Relaxed surfaces of KRh2As2 (I4/mmm)

Miller indices refer to the conventional cell with roughly a = 4.0 Å, c = 13.3 Å. A slab's termination, or an adsorbate's site, needn't be the most stable one. Unless it was free, the lattice is the bulk crystal's, which may come from another functional.

A (001) slab with C added as an adsorbate (8 As, 1 C, 4 K and 8 Rh atoms), relaxed in RPBE with the first 17 atoms held:
21
Lattice="5.7614 0 0 0 5.7614 0 0 0 29.4414" pbc="T T F"
K 0 0 6.921
As 2.881 0 8.61
As 0 2.881 8.61
Rh 1.441 1.441 9.999
Rh 4.32 1.441 9.999
Rh 1.441 4.32 9.999
Rh 4.32 4.32 9.999
As 0 0 11.375
As 2.881 2.881 11.376
K 2.881 0 13.471
K 0 2.881 13.471
As 0 0 15.566
As 2.881 2.881 15.566
Rh 1.439 1.439 16.942
Rh 4.322 1.439 16.942
Rh 1.439 4.322 16.942
Rh 4.322 4.322 16.942
As 2.881 0 18.283
As 0 2.881 18.437
C 0 2.881 20.218
K 2.881 2.881 20.546

A (001) slab with C added as an adsorbate (8 As, 1 C, 4 K and 8 Rh atoms), relaxed in RPBE with the first 17 atoms held:
21
Lattice="5.7614 0 0 0 5.7614 0 0 0 29.4414" pbc="T T F"
K 0 0 6.921
As 2.881 0 8.61
As 0 2.881 8.61
Rh 1.441 1.441 9.999
Rh 4.32 1.441 9.999
Rh 1.441 4.32 9.999
Rh 4.32 4.32 9.999
As 0 0 11.375
As 2.881 2.881 11.376
K 2.881 0 13.471
K 0 2.881 13.471
As 0 0 15.566
As 2.881 2.881 15.566
Rh 1.439 1.439 16.942
Rh 4.322 1.439 16.942
Rh 1.439 4.322 16.942
Rh 4.322 4.322 16.942
C 0 0 17.68
As 2.881 0 18.379
As 0 2.881 18.379
K 2.881 2.881 20.005

A (001) slab (8 As, 4 K and 8 Rh atoms), relaxed in RPBE with the first 17 atoms held:
20
Lattice="5.7614 0 0 0 5.7614 0 0 0 29.4414" pbc="T T F"
K 0 0 6.921
As 2.881 0 8.61
As 0 2.881 8.61
Rh 1.441 1.441 9.999
Rh 4.32 1.441 9.999
Rh 1.441 4.32 9.999
Rh 4.32 4.32 9.999
As 0 0 11.375
As 2.881 2.881 11.376
K 2.881 0 13.471
K 0 2.881 13.471
As 0 0 15.566
As 2.881 2.881 15.566
Rh 1.439 1.439 16.942
Rh 4.322 1.439 16.942
Rh 1.439 4.322 16.942
Rh 4.322 4.322 16.942
As 2.881 0 18.328
As 0 2.881 18.326
K 2.881 2.881 20.032

A (001) slab with CH3 added as an adsorbate (8 As, 1 C, 3 H, 4 K and 8 Rh atoms), relaxed in RPBE with the first 17 atoms held:
24
Lattice="5.7614 0 0 0 5.7614 0 0 0 29.4414" pbc="T T F"
K 0 0 6.921
As 2.881 0 8.61
As 0 2.881 8.61
Rh 1.441 1.441 9.999
Rh 4.32 1.441 9.999
Rh 1.441 4.32 9.999
Rh 4.32 4.32 9.999
As 0 0 11.375
As 2.881 2.881 11.376
K 2.881 0 13.471
K 0 2.881 13.471
As 0 0 15.566
As 2.881 2.881 15.566
Rh 1.439 1.439 16.942
Rh 4.322 1.439 16.942
Rh 1.439 4.322 16.942
Rh 4.322 4.322 16.942
As 2.881 0.021 18.295
As 0 2.833 18.37
K 2.877 3.052 20.045
C 5.742 2.114 20.594
H 4.882 1.438 20.709
H 0.867 1.484 20.765
H 5.702 2.932 21.335
